Relaxed structures: Pnma Ru4Si3(001) on P4/mmm NbIr(110)

3 cells of Ru4Si3(001) on 4 of NbIr(110), with [010] along [1-10]; the film is strained by +0.7% and −0.6% in the plane and +0.0% along its normal. The learned potential PET-MAD placed the film on the substrate, for up to three pairs of terminations. DFT then relaxed up to 6 Å on each side of the interface, with the rest of the substrate held and the rest of the film rigid, and the same atoms of each slab alone.

The interface (24 Ir, 24 Nb, 48 Ru and 36 Si atoms), relaxed in r2SCAN+rVV10:
132
Lattice="0 4.0346 0 -15.4279 0 0 0 0 40.96" pbc="T T F"
Nb -15.425 2.021 6.592
Nb -11.568 2.021 6.592
Nb -7.711 2.021 6.592
Nb -3.854 2.021 6.592
Ir -13.499 0.002 6.694
Ir -9.642 0.002 6.694
Ir -5.785 0.002 6.694
Ir -1.928 0.002 6.694
Nb -15.426 0.004 8.64
Nb -11.569 0.004 8.64
Nb -7.712 0.004 8.64
Nb -3.855 0.004 8.64
Ir -13.502 2.019 8.621
Ir -9.645 2.019 8.621
Ir -5.788 2.019 8.621
Ir -1.931 2.019 8.621
Ir -13.502 0.002 10.668
Ir -9.645 0.002 10.668
Ir -5.788 0.002 10.668
Ir -1.931 0.002 10.668
Nb -11.574 2.021 10.659
Nb -7.717 2.021 10.659
Nb -3.86 2.021 10.659
Nb -0.003 2.021 10.659
Nb -3.859 0.003 12.594
Nb -15.404 0.003 12.667
Nb -11.569 0.003 12.681
Nb -7.747 0.003 12.73
Ir -13.502 2.019 12.725
Ir -9.637 2.019 12.721
Ir -5.848 2.02 12.688
Ir -1.903 2.02 12.651
Ir -1.934 0.003 14.623
Nb -3.906 2.02 14.568
Nb -15.374 2.02 14.737
Nb -11.615 2.02 14.694
Ir -13.512 0.002 14.843
Ir -9.623 0.002 14.781
Ir -5.794 0.003 14.755
Nb -7.687 2.02 14.812
Ir -1.996 2.02 16.332
Ir -9.744 2.019 16.591
Ir -5.589 2.02 16.643
Ir -13.543 2.019 16.764
Nb -11.617 0.003 17.042
Nb -3.753 0.003 17.003
Nb -0.311 0.004 17.03
Nb -7.639 0.002 17.086
Si -14.815 2.022 18.684
Ru -11.764 2.021 18.738
Si -4.33 2.021 18.708
Si -9.314 2.022 18.817
Ru -6.931 2.021 18.84
Ru -1.771 2.02 18.809
Ru -13.694 0.004 19.279
Ru -3.555 0.003 19.708
Ru -8.548 0.004 19.828
Si -1.145 0.003 20.031
Si -11.318 0.004 20.115
Si -6.208 0.003 20.173
Ru -15.375 2.021 20.906
Ru -5.115 2.021 20.927
Ru -10.21 2.021 20.972
Ru -12.797 2.022 21.285
Ru -2.54 2.022 21.407
Ru -7.669 2.022 21.485
Si -13.97 0.005 21.936
Si -3.643 0.005 22.219
Si -8.813 0.005 22.278
Ru -11.243 0.003 22.598
Ru -6.056 0.003 22.627
Ru -0.904 0.003 22.559
Ru -14.546 2.022 23.598
Si -12.039 2.019 23.631
Ru -9.444 2.022 23.645
Ru -4.261 2.022 23.629
Si -6.835 2.019 23.697
Si -1.679 2.019 23.655
Si -15.387 0.012 24.844
Si -10.244 0.012 24.844
Si -5.102 0.012 24.844
Ru -12.906 0 24.907
Ru -7.764 0 24.907
Ru -2.621 0 24.907
Ru -11.129 2.022 25.932
Ru -5.986 2.022 25.932
Ru -0.843 2.022 25.932
Si -13.792 2.009 25.995
Si -8.65 2.009 25.995
Si -3.507 2.009 25.995
Si -12.053 0.002 27.193
Si -6.911 0.002 27.193
Si -1.768 0.002 27.193
Ru -14.635 4.033 27.24
Ru -9.492 4.033 27.24
Ru -4.35 4.033 27.24
Ru -12.837 2.018 28.234
Ru -7.694 2.018 28.234
Ru -2.551 2.018 28.234
Si -15.245 2.021 28.653
Si -10.102 2.021 28.653
Si -4.959 2.021 28.653
Ru -11.231 0.006 29.455
Ru -6.088 0.006 29.455
Ru -0.946 0.006 29.455
Ru -13.797 0.004 29.924
Ru -8.654 0.004 29.924
Ru -3.511 0.004 29.924
Si -12.72 2.021 30.834
Si -7.578 2.021 30.834
Si -2.435 2.021 30.834
Ru -15.408 2.02 31.12
Ru -10.265 2.02 31.12
Ru -5.122 2.02 31.12
Ru -12.022 0.005 32.067
Ru -6.88 0.005 32.067
Ru -1.737 0.005 32.067
Si -14.625 0.003 32.177
Si -9.483 0.003 32.177
Si -4.34 0.003 32.177
Ru -13.653 2.023 33.333
Ru -8.51 2.023 33.333
Ru -3.368 2.023 33.333
Si -11.203 2.023 33.428
Si -6.06 2.023 33.428
Si -0.917 2.023 33.428
Si -12.816 0.007 34.407
Ru -10.338 0.005 34.386
Si -7.674 0.007 34.407
Ru -5.195 0.005 34.386
Si -2.531 0.007 34.407
Ru -0.053 0.005 34.386

The strained slab of Pnma Ru4Si3(001) alone (48 Ru and 36 Si atoms), relaxed in r2SCAN+rVV10:
84
Lattice="0 4.0346 0 -15.4279 0 0 0 0 28.8" pbc="T T F"
Si -14.61 2.022 6.537
Si -9.467 2.022 6.537
Si -4.325 2.022 6.537
Ru -11.994 2.022 6.662
Ru -6.851 2.022 6.662
Ru -1.708 2.022 6.662
Ru -13.871 0.005 7.464
Ru -8.729 0.005 7.464
Ru -3.586 0.005 7.465
Si -11.475 0.005 7.914
Si -6.333 0.005 7.915
Si -1.19 0.005 7.915
Ru -10.3 2.022 8.786
Ru -5.158 2.022 8.786
Ru -0.015 2.022 8.786
Ru -12.873 2.023 9.219
Ru -7.731 2.023 9.218
Ru -2.588 2.023 9.219
Si -14.057 0.006 9.907
Si -8.915 0.006 9.907
Si -3.772 0.006 9.907
Ru -11.286 0.004 10.408
Ru -6.143 0.004 10.408
Ru -1.001 0.004 10.408
Ru -14.615 2.023 11.446
Ru -9.473 2.023 11.446
Ru -4.33 2.023 11.446
Si -12.061 2.02 11.488
Si -6.919 2.02 11.488
Si -1.776 2.02 11.488
Ru -12.959 0.001 12.728
Si -10.297 0.013 12.665
Ru -7.817 0.001 12.728
Si -5.155 0.013 12.665
Ru -2.674 0.001 12.728
Si -0.012 0.013 12.665
Si -13.845 2.01 13.817
Ru -11.181 2.022 13.754
Si -8.703 2.01 13.817
Ru -6.039 2.022 13.754
Si -3.56 2.01 13.817
Ru -0.896 2.022 13.754
Si -12.106 0.003 15.015
Si -6.964 0.003 15.015
Si -1.821 0.003 15.015
Ru -14.688 4.034 15.062
Ru -9.545 4.034 15.062
Ru -4.402 4.034 15.062
Ru -12.89 2.019 16.055
Ru -7.747 2.019 16.055
Ru -2.604 2.019 16.055
Si -15.298 2.022 16.475
Si -10.155 2.022 16.475
Si -5.012 2.022 16.475
Ru -11.284 0.006 17.277
Ru -6.141 0.006 17.277
Ru -0.999 0.006 17.277
Ru -13.85 0.005 17.746
Ru -8.707 0.005 17.746
Ru -3.564 0.005 17.746
Si -12.774 2.022 18.656
Si -7.631 2.022 18.656
Si -2.488 2.022 18.656
Ru -10.318 2.021 18.942
Ru -5.176 2.021 18.942
Ru -0.033 2.021 18.942
Ru -12.075 0.006 19.889
Ru -6.933 0.006 19.889
Ru -1.79 0.006 19.889
Si -14.678 0.003 19.998
Si -9.536 0.003 19.998
Si -4.393 0.003 19.998
Ru -13.706 2.024 21.154
Si -11.256 2.024 21.25
Ru -8.563 2.024 21.154
Si -6.113 2.024 21.25
Ru -3.421 2.024 21.154
Si -0.97 2.024 21.25
Si -12.869 0.008 22.229
Ru -10.391 0.006 22.208
Si -7.727 0.008 22.229
Ru -5.248 0.006 22.208
Si -2.584 0.008 22.229
Ru -0.106 0.006 22.208

The interface (24 Ir, 24 Nb, 48 Ru and 36 Si atoms), relaxed in r2SCAN+rVV10:
132
Lattice="0 4.0346 0 -15.4279 0 0 0 0 40.96" pbc="T T F"
Nb -15.425 2.021 6.53
Nb -11.568 2.021 6.53
Nb -7.711 2.021 6.53
Nb -3.854 2.021 6.53
Ir -13.499 0.002 6.633
Ir -9.642 0.002 6.633
Ir -5.785 0.002 6.633
Ir -1.928 0.002 6.633
Nb -15.426 0.004 8.579
Nb -11.569 0.004 8.579
Nb -7.712 0.004 8.579
Nb -3.855 0.004 8.579
Ir -13.502 2.019 8.56
Ir -9.645 2.019 8.56
Ir -5.788 2.019 8.56
Ir -1.931 2.019 8.56
Ir -13.502 0.002 10.607
Ir -9.645 0.002 10.607
Ir -5.788 0.002 10.607
Ir -1.931 0.002 10.607
Nb -11.574 2.021 10.597
Nb -7.717 2.021 10.597
Nb -3.86 2.021 10.597
Nb -0.003 2.021 10.597
Nb -7.727 0.002 12.527
Nb -3.83 0.002 12.576
Ir -9.694 2.019 12.633
Ir -5.773 2.019 12.586
Ir -1.909 2.019 12.635
Nb -15.412 0.002 12.656
Nb -11.586 0.002 12.677
Ir -13.472 2.019 12.67
Nb -7.734 2.017 14.523
Ir -5.795 0.001 14.577
Nb -3.828 2.017 14.611
Ir -9.64 0 14.703
Ir -1.936 0.002 14.722
Nb -0.003 2.018 14.663
Ir -13.459 0.001 14.766
Nb -11.51 2.017 14.776
Ir -5.814 2.018 16.256
Ir -13.531 2.019 16.578
Ir -9.368 2.018 16.595
Ir -2.036 2.021 16.593
Nb -0.071 4.034 16.895
Nb -11.43 4.032 17.036
Nb -7.569 4.033 17.014
Nb -4.024 4.034 16.96
Si -8.288 2.014 18.727
Ru -5.611 2.013 18.736
Si -3.145 2.013 18.682
Ru -0.369 2.013 18.693
Si -13.35 2.012 18.845
Ru -10.91 2.013 18.775
Ru -2.234 4.03 19.622
Si -9.893 4.031 19.749
Si -4.721 4.03 19.726
Si -15.014 4.03 19.804
Ru -7.445 4.031 19.76
Ru -12.565 4.03 19.886
Ru -9.063 2.013 21.026
Si -6.492 2.013 21.016
Ru -3.873 2.013 21.035
Si -1.368 2.012 20.975
Ru -14.228 2.013 21.093
Si -11.635 2.013 21.085
Ru -5.681 4.03 22.024
Ru -0.601 4.03 22.018
Ru -10.807 4.03 22.071
Si -13.591 4.03 22.416
Si -8.398 4.03 22.393
Si -3.252 4.03 22.401
Ru -12.463 2.013 23.287
Ru -7.32 2.013 23.254
Ru -2.178 2.013 23.263
Ru -15.032 2.013 23.728
Ru -9.889 2.013 23.728
Ru -4.747 2.013 23.728
Si -11.023 4.032 24.527
Si -5.881 4.032 24.527
Si -0.738 4.032 24.527
Ru -13.43 4.03 24.95
Ru -8.287 4.03 24.95
Ru -3.144 4.03 24.95
Ru -11.626 2.016 25.942
Ru -6.483 2.016 25.942
Ru -1.341 2.016 25.942
Si -14.211 2.013 25.992
Si -9.068 2.013 25.992
Si -3.925 2.013 25.992
Si -12.47 0.006 27.189
Si -7.327 0.006 27.189
Si -2.185 0.006 27.189
Ru -15.132 4.029 27.253
Ru -9.989 4.029 27.253
Ru -4.846 4.029 27.253
Ru -13.354 2.016 28.278
Si -10.875 2.004 28.341
Ru -8.211 2.016 28.278
Si -5.732 2.004 28.341
Ru -3.069 2.016 28.278
Si -0.59 2.004 28.341
Si -14.279 4.031 29.539
Si -9.136 4.031 29.539
Si -3.994 4.031 29.539
Ru -11.717 4.027 29.586
Ru -6.575 4.027 29.586
Ru -1.432 4.027 29.586
Ru -15.052 2.011 30.586
Ru -9.909 2.011 30.586
Ru -4.767 2.011 30.586
Si -12.289 2.01 31.077
Si -7.146 2.01 31.077
Si -2.004 2.01 31.077
Ru -13.475 4.029 31.79
Ru -8.332 4.029 31.79
Ru -3.19 4.029 31.79
Ru -10.909 4.028 32.208
Ru -5.766 4.028 32.208
Ru -0.623 4.028 32.208
Si -14.87 2.012 33.091
Si -9.727 2.012 33.091
Si -4.585 2.012 33.091
Ru -12.469 2.012 33.533
Ru -7.327 2.012 33.533
Ru -2.184 2.012 33.533
Ru -14.392 4.031 34.361
Si -11.735 4.031 34.449
Ru -9.249 4.031 34.361
Si -6.593 4.031 34.449
Ru -4.106 4.031 34.361
Si -1.45 4.031 34.449

The strained slab of Pnma Ru4Si3(001) alone (48 Ru and 36 Si atoms), relaxed in r2SCAN+rVV10:
84
Lattice="0 4.0346 0 -15.4279 0 0 0 0 28.8" pbc="T T F"
Si -13.373 2.011 6.541
Si -8.23 2.011 6.541
Si -3.088 2.011 6.541
Ru -10.753 2.012 6.576
Ru -5.611 2.012 6.576
Ru -0.468 2.012 6.576
Si -15.023 4.029 7.538
Ru -12.535 4.029 7.548
Si -9.881 4.029 7.538
Ru -7.393 4.029 7.548
Si -4.738 4.029 7.538
Ru -2.25 4.029 7.548
Si -11.584 2.011 8.806
Si -6.442 2.011 8.806
Si -1.299 2.011 8.806
Ru -14.172 2.012 8.861
Ru -9.029 2.012 8.861
Ru -3.886 2.012 8.861
Ru -10.824 4.029 9.833
Ru -5.681 4.029 9.833
Ru -0.539 4.029 9.833
Si -13.506 4.029 10.14
Si -8.363 4.029 10.14
Si -3.221 4.029 10.14
Ru -12.432 2.011 11.059
Ru -7.29 2.011 11.059
Ru -2.147 2.011 11.059
Ru -15.008 2.012 11.515
Ru -9.865 2.012 11.515
Ru -4.722 2.012 11.515
Si -10.998 4.03 12.315
Si -5.856 4.03 12.315
Si -0.713 4.03 12.315
Ru -13.405 4.029 12.737
Ru -8.262 4.029 12.737
Ru -3.12 4.029 12.737
Ru -11.601 2.015 13.729
Ru -6.459 2.015 13.729
Ru -1.316 2.015 13.729
Si -14.186 2.011 13.78
Si -9.043 2.011 13.78
Si -3.901 2.011 13.78
Si -12.445 0.005 14.976
Si -7.303 0.005 14.976
Si -2.16 0.005 14.976
Ru -15.107 4.027 15.04
Ru -9.964 4.027 15.04
Ru -4.822 4.027 15.04
Ru -13.329 2.014 16.065
Si -10.85 2.002 16.128
Ru -8.187 2.014 16.065
Si -5.708 2.002 16.128
Ru -3.044 2.014 16.065
Si -0.565 2.002 16.128
Si -14.254 4.03 17.326
Si -9.111 4.03 17.326
Si -3.969 4.03 17.326
Ru -11.693 4.026 17.373
Ru -6.55 4.026 17.373
Ru -1.408 4.026 17.373
Ru -15.027 2.01 18.373
Ru -9.885 2.01 18.373
Ru -4.742 2.01 18.373
Si -12.265 2.009 18.864
Si -7.122 2.009 18.864
Si -1.979 2.009 18.864
Ru -13.45 4.028 19.577
Ru -8.308 4.028 19.577
Ru -3.165 4.028 19.577
Ru -10.884 4.027 19.995
Ru -5.742 4.027 19.995
Ru -0.599 4.027 19.995
Si -14.845 2.011 20.879
Si -9.703 2.011 20.879
Si -4.56 2.011 20.879
Ru -12.445 2.011 21.32
Ru -7.302 2.011 21.32
Ru -2.159 2.011 21.32
Ru -14.367 4.03 22.148
Ru -9.224 4.03 22.148
Ru -4.082 4.03 22.148
Si -11.711 4.03 22.236
Si -6.568 4.03 22.236
Si -1.425 4.03 22.236

The interface (24 Ir, 24 Nb, 48 Ru and 36 Si atoms), relaxed in r2SCAN+rVV10:
132
Lattice="0 4.0346 0 -15.4279 0 0 0 0 40.96" pbc="T T F"
Nb -15.425 2.021 6.644
Nb -11.568 2.021 6.644
Nb -7.711 2.021 6.644
Nb -3.854 2.021 6.644
Ir -13.499 0.002 6.747
Ir -9.642 0.002 6.747
Ir -5.785 0.002 6.747
Ir -1.928 0.002 6.747
Nb -15.426 0.004 8.693
Nb -11.569 0.004 8.693
Nb -7.712 0.004 8.693
Nb -3.855 0.004 8.693
Ir -13.502 2.019 8.674
Ir -9.645 2.019 8.674
Ir -5.788 2.019 8.674
Ir -1.931 2.019 8.674
Ir -13.502 0.002 10.721
Ir -9.645 0.002 10.721
Ir -5.788 0.002 10.721
Ir -1.931 0.002 10.721
Nb -11.574 2.021 10.711
Nb -7.717 2.021 10.711
Nb -3.86 2.021 10.711
Nb -0.003 2.021 10.711
Nb -7.715 0.001 12.643
Nb -3.824 0.001 12.661
Ir -9.667 2.018 12.741
Ir -5.768 2.018 12.699
Nb -15.407 0.001 12.804
Nb -11.58 0.001 12.766
Ir -13.49 2.018 12.786
Ir -1.889 2.018 12.751
Nb -7.723 2.014 14.649
Nb -3.805 2.015 14.715
Ir -5.761 4.034 14.69
Nb -15.419 2.015 14.841
Nb -11.499 2.014 14.81
Ir -9.619 4.033 14.819
Ir -1.948 4.034 14.835
Ir -13.482 0 14.89
Ir -5.79 2.016 16.342
Ir -13.403 2.018 16.706
Ir -9.377 2.015 16.719
Ir -2.059 2.016 16.708
Nb -11.412 4.029 17.047
Nb -0.079 4.029 17.014
Nb -7.565 4.029 17.107
Nb -4.019 4.03 17.138
Ru -11.115 2.008 18.8
Si -8.302 2.01 18.814
Ru -5.709 2.008 18.833
Si -3.188 2.009 18.83
Ru -0.557 2.01 18.886
Si -13.55 2.005 18.973
Si -10.088 4.025 19.825
Si -4.897 4.026 19.888
Si -15.192 4.026 19.974
Ru -7.49 4.026 19.964
Ru -2.369 4.026 19.966
Ru -12.668 4.024 20.059
Ru -9.239 2.008 20.994
Si -6.559 2.009 21.137
Ru -4.066 2.008 21.123
Ru -14.356 2.007 21.207
Si -11.714 2.006 21.178
Si -1.435 2.008 21.152
Si -13.437 4.024 22.344
Ru -10.848 4.024 22.316
Si -8.339 4.025 22.282
Ru -5.761 4.025 22.327
Si -3.167 4.025 22.288
Ru -0.631 4.024 22.328
Ru -7.559 2.007 23.334
Ru -12.618 2.007 23.399
Ru -2.385 2.007 23.383
Si -15.399 2.008 23.728
Si -10.216 2.008 23.747
Si -5.111 2.008 23.724
Ru -14.294 4.026 24.554
Ru -9.151 4.026 24.554
Ru -4.009 4.026 24.554
Ru -11.723 4.023 25.037
Ru -6.58 4.023 25.037
Ru -1.438 4.023 25.037
Si -12.857 2.007 25.837
Si -7.714 2.007 25.837
Si -2.571 2.007 25.837
Ru -15.263 2.005 26.259
Ru -10.12 2.005 26.259
Ru -4.978 2.005 26.259
Ru -13.459 4.026 27.251
Si -10.901 4.022 27.302
Ru -8.317 4.026 27.251
Si -5.759 4.022 27.302
Ru -3.174 4.026 27.251
Si -0.616 4.022 27.302
Si -14.303 2.016 28.499
Si -9.161 2.016 28.499
Si -4.018 2.016 28.499
Ru -11.822 2.004 28.562
Ru -6.68 2.004 28.562
Ru -1.537 2.004 28.562
Ru -15.187 4.025 29.588
Ru -10.045 4.025 29.588
Ru -4.902 4.025 29.588
Si -12.708 4.013 29.651
Si -7.566 4.013 29.651
Si -2.423 4.013 29.651
Si -10.988 2.008 30.838
Si -5.845 2.008 30.838
Si -0.702 2.008 30.838
Ru -13.57 2.005 30.934
Ru -8.428 2.005 30.934
Ru -3.285 2.005 30.934
Ru -11.781 4.023 31.858
Ru -6.638 4.023 31.858
Ru -1.496 4.023 31.858
Si -14.361 4.022 32.074
Si -9.219 4.022 32.074
Si -4.076 4.022 32.074
Ru -15.419 2.007 33.138
Ru -10.277 2.007 33.138
Ru -5.134 2.007 33.138
Ru -12.776 2.003 33.575
Ru -7.634 2.003 33.575
Ru -2.491 2.003 33.575
Ru -13.878 4.022 34.346
Si -11.211 4.022 34.279
Ru -8.735 4.022 34.346
Si -6.068 4.022 34.279
Ru -3.593 4.022 34.346
Si -0.925 4.022 34.279

The strained slab of Pnma Ru4Si3(001) alone (48 Ru and 36 Si atoms), relaxed in r2SCAN+rVV10:
84
Lattice="0 4.0346 0 -15.4279 0 0 0 0 28.8" pbc="T T F"
Si -13.451 2.001 6.676
Ru -10.841 2.001 6.716
Si -8.308 2.001 6.677
Ru -5.698 2.001 6.716
Si -3.166 2.001 6.677
Ru -0.555 2.001 6.716
Si -15.147 4.019 7.695
Ru -12.602 4.019 7.732
Si -10.005 4.019 7.695
Ru -7.46 4.019 7.732
Si -4.862 4.019 7.695
Ru -2.317 4.019 7.732
Si -11.623 2.001 8.936
Si -6.48 2.001 8.936
Si -1.337 2.001 8.936
Ru -14.25 2.001 8.97
Ru -9.107 2.001 8.97
Ru -3.964 2.001 8.97
Si -13.371 4.018 10.066
Ru -10.834 4.019 10.082
Si -8.229 4.018 10.066
Ru -5.691 4.019 10.081
Si -3.086 4.018 10.066
Ru -0.549 4.019 10.081
Ru -12.545 2.001 11.181
Ru -7.403 2.001 11.181
Ru -2.26 2.001 11.181
Si -15.269 2.002 11.474
Si -10.126 2.002 11.474
Si -4.984 2.002 11.474
Ru -14.223 4.02 12.324
Ru -9.08 4.02 12.324
Ru -3.937 4.02 12.324
Ru -11.651 4.017 12.807
Ru -6.509 4.017 12.807
Ru -1.366 4.017 12.807
Si -12.785 2.001 13.607
Si -7.642 2.001 13.607
Si -2.5 2.001 13.607
Ru -15.191 1.999 14.029
Ru -10.049 1.999 14.029
Ru -4.906 1.999 14.029
Ru -13.388 4.019 15.021
Ru -8.245 4.019 15.021
Ru -3.103 4.019 15.021
Si -10.83 4.016 15.072
Si -5.687 4.016 15.072
Si -0.545 4.016 15.072
Si -14.232 2.01 16.269
Ru -11.751 1.998 16.332
Si -9.089 2.01 16.269
Ru -6.608 1.998 16.332
Si -3.947 2.01 16.269
Ru -1.466 1.998 16.332
Ru -15.116 4.019 17.358
Si -12.637 4.007 17.421
Ru -9.973 4.019 17.358
Si -7.494 4.007 17.421
Ru -4.83 4.019 17.358
Si -2.352 4.007 17.421
Si -10.916 2.002 18.608
Si -5.774 2.002 18.608
Si -0.631 2.002 18.608
Ru -13.499 1.998 18.704
Ru -8.356 1.998 18.704
Ru -3.213 1.998 18.704
Ru -11.71 4.017 19.628
Ru -6.567 4.017 19.628
Ru -1.424 4.017 19.628
Si -14.29 4.016 19.844
Si -9.147 4.016 19.844
Si -4.005 4.016 19.844
Ru -15.348 2.001 20.907
Ru -10.205 2.001 20.907
Ru -5.063 2.001 20.907
Ru -12.705 1.997 21.346
Ru -7.562 1.997 21.346
Ru -2.42 1.997 21.346
Si -11.139 4.016 22.049
Si -5.997 4.016 22.049
Si -0.854 4.016 22.049
Ru -13.807 4.016 22.116
Ru -8.664 4.016 22.116
Ru -3.521 4.016 22.116
